Relaxed point defects in InP (F-43m)

Each is one defect in a periodic cell, named by the atoms that it adds and removes. Nearby atoms may have rearranged, and its site needn't be the most stable one. Unless it was free, the lattice is the bulk crystal's, which may come from another functional.

P in place of one In atom (In26P28), loosely relaxed in r2SCAN+rVV10:
54
Lattice="-8.8286 0 8.8286 0 8.8286 8.8286 -8.8286 8.8286 0" pbc="T T T"
In -2.902 2.894 0.051
In -0.052 2.913 2.899
In -5.922 3.044 2.91
In -5.945 8.812 2.883
P -4.423 4.464 4.405
P -7.403 7.373 4.405
P -10.341 10.328 4.429
In -5.816 0.018 5.804
In -8.776 2.891 5.93
In -2.928 3.035 5.897
In -5.902 5.931 5.869
In -2.889 8.79 5.944
In -8.854 8.863 5.883
P -10.314 7.364 7.342
P -13.221 10.328 7.316
P -7.362 4.443 7.353
P -4.437 7.366 7.38
P -7.375 10.322 7.355
P -10.286 13.33 7.371
In -5.925 2.911 8.775
In -8.837 5.919 8.82
In -11.769 8.863 8.807
In -5.906 8.864 8.833
In -8.84 11.815 8.817
In -2.967 5.924 8.885
P -8.807 17.546 8.851
P -16.364 10.188 10.118
P -10.306 4.444 10.294
P -13.248 7.374 10.257
P -7.359 7.365 10.298
P -10.298 10.321 10.286
P -4.456 10.329 10.327
P -13.28 13.191 10.291
P -7.393 13.332 10.264
P -10.383 16.318 10.335
In -11.785 5.933 11.759
In -5.906 5.863 11.75
In -8.822 8.863 11.757
In -3.028 8.851 11.832
In -11.789 11.76 11.779
In -8.915 14.76 11.761
P -10.276 7.368 13.226
P -13.24 10.246 13.247
P -7.326 10.324 13.207
P -16.196 13.194 13.206
P -13.246 16.12 13.235
P -10.291 13.182 13.276
In -8.77 5.927 14.696
In -14.707 11.761 14.696
In -11.765 14.682 14.718
P -16.145 16.321 16.11
P -13.211 13.185 16.194
P -10.104 10.137 16.386
In -14.722 14.762 17.575

P in place of one In atom (In26P28, charge -2), loosely relaxed in r2SCAN+rVV10:
54
Lattice="-8.8286 0 8.8286 0 8.8286 8.8286 -8.8286 8.8286 0" pbc="T T T"
P -8.265 8.037 0.51
In -3.002 0.034 3.015
In -5.878 3.061 2.955
In -8.909 5.896 3.027
P -7.377 7.398 4.4
P -10.292 10.336 4.438
P -4.379 4.496 4.451
In -5.809 0.068 5.845
In -8.804 3.056 5.918
In -2.882 3.056 5.936
In -5.857 6.004 5.902
In -8.838 8.834 5.898
P -7.291 4.471 7.386
P -10.301 7.338 7.358
P -4.359 7.416 7.417
P -7.36 10.323 7.371
P -13.204 10.35 7.378
P -10.247 13.351 7.419
In -14.593 5.872 8.776
In -11.751 8.835 8.827
In -11.728 3.038 8.872
In -8.808 5.906 8.851
In -5.858 8.896 8.86
In -14.951 11.526 8.911
In -8.798 11.825 8.859
In -11.758 14.77 8.953
P -8.547 1.332 9.093
P -13.329 13.17 10.245
P -13.233 7.396 10.298
P -7.337 7.401 10.322
P -10.283 10.326 10.305
P -4.404 10.387 10.339
P -7.352 13.345 10.307
P -10.252 4.454 10.375
P -10.318 16.281 10.432
In -15.173 8.93 11.308
In -17.549 11.509 11.549
In -11.734 5.99 11.811
In -8.794 8.894 11.805
In -11.879 11.722 11.769
In -14.736 14.661 11.76
P -13.349 10.153 13.137
P -16.243 13.176 13.18
P -10.373 13.184 13.245
P -13.287 16.173 13.227
P -10.229 7.415 13.31
P -7.326 10.392 13.263
In -14.713 11.721 14.616
In -11.795 14.724 14.698
In -11.726 8.929 14.758
In -17.534 14.773 14.755
P -13.223 13.167 16.126
P -16.003 16.262 16.187
P -10.138 10.391 16.344

P in place of one In atom (In26P28, charge -4), loosely relaxed in r2SCAN+rVV10:
54
Lattice="-8.8286 0 8.8286 0 8.8286 8.8286 -8.8286 8.8286 0" pbc="T T T"
In -5.884 3.048 2.947
In -8.895 5.912 3.006
In -11.763 8.93 3.049
P -4.393 4.509 4.436
P -7.372 7.434 4.363
P -10.21 10.47 4.359
In -8.845 8.901 5.834
In -2.891 3.048 5.937
In -11.768 5.903 5.891
In -5.884 6.028 5.87
In -14.609 8.944 5.904
In -8.82 3.008 6.018
P -10.313 7.432 7.345
P -7.296 4.521 7.387
P -4.361 7.429 7.391
P -7.347 10.34 7.365
P -10.254 13.372 7.401
P -13.296 10.476 7.456
In -11.64 3 8.845
In -14.641 5.908 8.766
In -8.832 5.957 8.828
In -11.818 8.903 8.814
In -8.809 11.841 8.843
In -5.844 8.9 8.86
In -11.825 14.73 8.942
P -8.747 16.312 8.897
In -6.366 2.787 9.136
P -17.165 9.568 9.315
P -13.289 7.436 10.288
P -7.325 7.413 10.333
P -10.286 10.343 10.311
P -4.38 10.393 10.335
P -13.333 13.167 10.275
P -7.348 13.334 10.307
P -10.271 4.518 10.364
P -10.454 16.165 10.482
In -8.524 2.787 11.302
In -15.127 9.068 11.361
In -11.785 6.027 11.777
In -8.794 8.901 11.815
In -11.855 11.76 11.81
In -14.69 14.697 11.797
P -13.294 10.156 13.187
P -16.206 13.163 13.157
P -10.26 7.427 13.297
P -7.327 10.398 13.284
P -10.325 13.18 13.298
P -13.234 16.237 13.263
In -14.669 11.757 14.631
In -17.54 14.729 14.66
In -11.623 8.999 14.859
P -15.99 16.156 16.031
P -13.18 13.174 16.167
P -9.991 10.285 16.498

P in place of one In atom (In26P28, charge -3, atomic moments summing to 0.5 μB), loosely relaxed in r2SCAN+rVV10:
54
Lattice="-8.8286 0 8.8286 0 8.8286 8.8286 -8.8286 8.8286 0" pbc="T T T"
In -5.875 3.056 2.964
In -8.917 5.889 3.042
In -11.785 8.898 3.061
P -7.377 7.39 4.394
P -10.218 10.42 4.396
P -4.375 4.495 4.459
In -8.809 3.05 5.944
In -11.785 5.905 5.885
In -5.875 5.993 5.905
In -8.834 8.862 5.865
In -14.6 8.956 5.908
In -11.69 11.89 5.955
P -7.304 4.477 7.404
P -10.304 7.385 7.354
P -4.363 7.414 7.412
P -7.351 10.332 7.369
P -10.23 13.382 7.43
P -13.24 10.443 7.465
In -14.571 5.85 8.769
In -8.819 5.931 8.843
In -11.775 8.864 8.832
In -11.712 3.015 8.871
In -5.853 8.898 8.861
In -8.792 11.835 8.86
P -8.58 1.127 9.043
In -11.758 14.776 8.973
In -15.094 11.57 9.082
P -8.386 16.64 9.19
P -13.237 7.385 10.29
P -7.335 7.409 10.331
P -10.279 10.341 10.317
P -13.319 13.204 10.266
P -7.344 13.347 10.317
P -10.25 4.462 10.356
P -4.393 10.38 10.351
P -10.348 16.259 10.468
In -15.25 8.889 11.221
In -17.404 11.552 11.397
In -11.74 5.978 11.795
In -8.794 8.9 11.816
In -11.89 11.731 11.784
In -14.709 14.693 11.789
P -13.369 10.133 13.11
P -16.227 13.19 13.173
P -10.237 7.409 13.305
P -7.322 10.393 13.284
P -10.375 13.177 13.267
P -13.267 16.224 13.27
In -14.702 11.721 14.596
In -11.747 8.935 14.736
In -17.513 14.767 14.735
P -13.201 13.144 16.121
P -15.957 16.213 16.139
P -10.16 10.358 16.322

P in place of one In atom (In26P28, charge -1, atomic moments summing to 0.5 μB), loosely relaxed in r2SCAN+rVV10:
54
Lattice="-8.8286 0 8.8286 0 8.8286 8.8286 -8.8286 8.8286 0" pbc="T T T"
P -8.212 8.148 0.594
In -8.795 11.561 2.767
In -5.864 3.001 2.966
In -8.843 5.883 3.018
P -4.391 4.478 4.436
P -7.353 7.419 4.392
P -10.302 10.29 4.422
In -5.891 0.014 5.878
In -2.932 2.989 5.893
In -8.808 3.072 5.902
In -5.847 6.003 5.886
In -8.827 8.828 5.902
P -7.297 4.492 7.37
P -10.304 7.348 7.357
P -4.352 7.413 7.403
P -13.231 10.294 7.359
P -7.351 10.315 7.366
P -10.278 13.254 7.385
In -14.626 5.874 8.828
In -8.813 5.918 8.846
In -11.754 8.83 8.835
In -14.9 11.572 8.842
In -11.746 3.064 8.858
In -5.858 8.881 8.851
In -8.799 11.793 8.858
In -11.764 14.713 8.87
P -8.518 1.445 9.129
P -13.26 7.422 10.314
P -7.341 7.4 10.315
P -10.29 10.316 10.31
P -4.388 10.366 10.31
P -13.321 13.169 10.252
P -7.341 13.286 10.319
P -10.223 16.223 10.318
P -10.275 4.481 10.367
In -15.043 9.031 11.449
In -5.909 5.844 11.752
In -11.763 5.997 11.811
In -2.955 8.833 11.764
In -8.804 8.88 11.799
In -11.844 11.743 11.773
P -13.288 10.207 13.198
P -16.231 13.173 13.179
P -10.36 13.229 13.234
P -13.285 16.187 13.208
P -10.249 7.411 13.308
P -7.35 10.368 13.272
In -14.709 11.743 14.648
In -17.619 14.714 14.734
In -11.798 14.748 14.691
In -11.691 8.924 14.792
P -13.242 13.222 16.135
P -16.148 16.216 16.272
P -10.118 10.424 16.364

One interstitial P atom (In27P28, atomic moments summing to 0.5 μB), loosely relaxed in r2SCAN+rVV10:
55
Lattice="-8.8286 0 8.8286 0 8.8286 8.8286 -8.8286 8.8286 0" pbc="T T T"
In -5.763 5.748 0.064
In -8.831 11.718 2.91
P -4.388 4.39 4.392
P -7.333 7.343 4.375
P -10.298 10.244 4.369
In -5.766 0.226 5.785
In -8.82 3.026 5.843
In -0.076 5.741 5.775
In -5.85 5.895 5.848
In -11.76 11.717 5.837
In -8.813 8.813 5.852
P -7.333 4.444 7.334
P -10.291 7.341 7.33
P -4.375 7.342 7.335
P -7.331 10.259 7.332
P -10.327 13.142 7.318
P -13.203 10.348 7.396
P -8.111 15.694 8.103
In -5.845 3.032 8.824
In -8.818 5.896 8.817
In -11.741 8.819 8.803
In -5.852 8.814 8.814
In -8.795 11.747 8.794
In -2.905 11.721 8.832
In -11.713 14.707 8.792
In -8.882 0.226 8.888
P -10.274 4.391 10.278
P -13.215 7.347 10.279
P -7.33 7.341 10.292
P -4.367 10.248 10.297
P -16.104 10.348 10.29
P -10.277 10.287 10.284
P -7.311 13.148 10.318
P -13.196 13.279 10.303
P -10.273 16.183 10.27
In -11.747 5.86 11.749
In -14.692 8.821 11.75
In -8.799 8.819 11.747
In -11.749 11.768 11.748
In -8.79 14.709 11.705
In -11.746 17.555 11.745
In -5.835 11.721 11.757
In -14.708 14.707 11.787
P -10.276 7.346 13.22
P -13.214 10.287 13.217
P -7.382 10.342 13.211
P -16.184 13.148 13.177
P -10.294 13.277 13.193
P -13.22 16.183 13.217
In -11.749 8.82 14.694
In -14.699 11.752 14.699
In -11.782 14.708 14.696
P -15.376 15.693 15.378
P -10.284 10.346 16.108
P -13.165 13.146 16.178

One In vacancy (In26P27, charge -1), loosely relaxed in r2SCAN+rVV10:
53
Lattice="-8.8286 0 8.8286 0 8.8286 8.8286 -8.8286 8.8286 0" pbc="T T T"
In -2.94 5.816 2.911
In -8.782 6.034 2.863
P -4.429 4.354 4.398
P -7.287 7.387 4.424
P -10.277 10.267 4.357
In -11.828 6.045 5.829
In -8.836 14.617 5.827
In -5.918 5.817 5.884
In -8.807 8.835 5.878
In -11.804 11.676 5.851
In -2.567 8.706 6.261
P -7.329 10.315 7.345
P -10.342 13.169 7.314
P -7.37 4.365 7.416
P -4.443 7.282 7.365
P -10.276 7.378 7.377
P -13.295 10.267 7.38
P -0.49 8.712 8.346
In -11.773 8.833 8.848
In -5.851 8.835 8.81
In -8.843 11.761 8.813
In -11.834 14.616 8.816
In -8.786 5.913 8.868
In -14.793 6.032 8.876
In -14.801 11.662 8.944
P -10.237 16.254 9.997
P -4.321 10.425 10.104
P -10.238 4.367 10.286
P -7.325 7.408 10.332
P -16.198 10.023 10.285
P -10.309 10.314 10.327
P -7.381 13.259 10.276
P -13.228 7.384 10.366
P -13.25 13.171 10.361
In -2.917 8.908 11.596
In -17.54 11.663 11.682
In -5.922 11.758 11.736
In -8.847 8.833 11.808
In -14.7 14.718 11.786
In -14.56 8.976 11.918
In -11.735 11.781 11.886
P -10.29 7.279 13.217
P -16.124 13.171 13.236
P -10.298 13.418 13.216
P -13.305 16.344 13.185
P -7.553 10.425 13.337
P -12.965 10.226 13.517
In -6.062 8.91 14.744
In -14.596 11.779 14.747
In -9.17 11.846 14.973
P -13.268 13.415 16.187
P -16.488 16.26 16.256
In -11.51 11.845 17.316

One In vacancy (In26P27, charge +1), loosely relaxed in r2SCAN+rVV10:
53
Lattice="-8.8286 0 8.8286 0 8.8286 8.8286 -8.8286 8.8286 0" pbc="T T T"
In -5.9 5.903 0.089
P -8.791 8.793 0.056
In -2.869 0.033 2.9
In -0.024 2.874 2.897
In -5.873 2.921 3.004
In -8.739 5.856 2.97
In -2.911 5.892 3.011
In -5.855 8.743 2.976
P -4.381 4.383 4.45
P -10.275 10.28 4.443
P -7.326 7.319 4.477
In -5.933 0.046 5.924
In -5.844 5.858 5.934
In -0.032 5.949 5.918
In -8.814 8.806 5.914
In -11.747 11.756 5.92
P -7.487 4.289 7.278
P -10.314 7.339 7.349
P -4.303 7.481 7.297
P -7.355 10.31 7.345
P -13.23 10.277 7.378
P -10.274 13.238 7.373
In -5.971 2.894 8.771
In -8.83 5.853 8.778
In -2.902 5.964 8.778
In -11.749 8.819 8.841
In -5.885 8.817 8.778
In -8.823 11.756 8.837
In -3.113 11.925 8.839
P -7.364 7.339 10.233
P -16.269 10.046 10.214
P -13.281 13.272 10.212
P -10.062 16.27 10.219
P -10.299 4.386 10.275
P -13.187 7.325 10.328
P -10.306 10.304 10.3
P -4.405 10.278 10.267
P -7.325 13.18 10.327
In -5.898 5.898 11.729
In -8.818 8.804 11.72
In -11.83 11.81 11.698
P -13.268 10.334 13.199
P -16.234 13.275 13.203
P -10.368 13.276 13.181
P -13.281 16.237 13.191
P -10.296 7.442 13.285
P -7.434 10.283 13.265
In -14.77 11.782 14.649
In -9.148 11.594 14.719
In -11.8 14.78 14.652
In -11.559 9.186 14.787
P -13.336 13.325 16.097
P -16.285 16.299 16.419

One In vacancy (In26P27, atomic moments summing to 0.5 μB), relaxed in r2SCAN+rVV10:
53
Lattice="-8.8286 0 8.8286 0 8.8286 8.8286 -8.8286 8.8286 0" pbc="T T T"
In -5.871 5.87 0.065
In -0.034 2.884 2.862
In -5.863 2.896 2.969
In -8.765 5.867 2.962
In -2.904 5.859 2.977
In -5.875 8.782 2.954
P -4.397 4.379 4.433
P -10.284 10.273 4.415
P -7.326 7.323 4.456
In -5.985 0.059 5.926
In -5.852 5.859 5.928
In -0.03 5.929 5.908
In -8.814 8.813 5.902
In -11.759 11.747 5.9
P -7.426 4.375 7.343
P -4.364 7.408 7.328
P -7.341 10.302 7.346
P -10.306 7.343 7.351
P -13.243 10.273 7.375
P -10.286 13.223 7.37
In -5.973 2.884 8.792
In -8.806 5.905 8.844
In -2.92 5.932 8.794
In -11.755 8.813 8.844
In -5.847 8.844 8.814
P -0.042 8.807 8.794
In -8.822 11.745 8.835
P -10.302 4.39 10.244
P -16.318 10.025 10.169
P -4.302 10.377 10.154
P -10.074 16.272 10.191
P -13.203 7.324 10.331
P -7.348 7.405 10.296
P -10.308 10.3 10.316
P -13.277 13.243 10.252
P -7.335 13.185 10.324
In -2.905 8.886 11.673
In -5.903 5.896 11.75
In -8.832 8.838 11.8
In -11.823 11.784 11.752
P -13.251 10.282 13.23
P -16.226 13.242 13.209
P -10.365 13.287 13.21
P -13.297 16.278 13.19
P -10.315 7.394 13.277
P -7.504 10.374 13.354
In -14.727 11.781 14.662
In -11.832 14.797 14.654
In -11.586 9.063 14.866
In -9.188 11.737 14.931
P -13.277 13.29 16.123
P -16.298 16.275 16.415
In -11.554 11.765 17.327
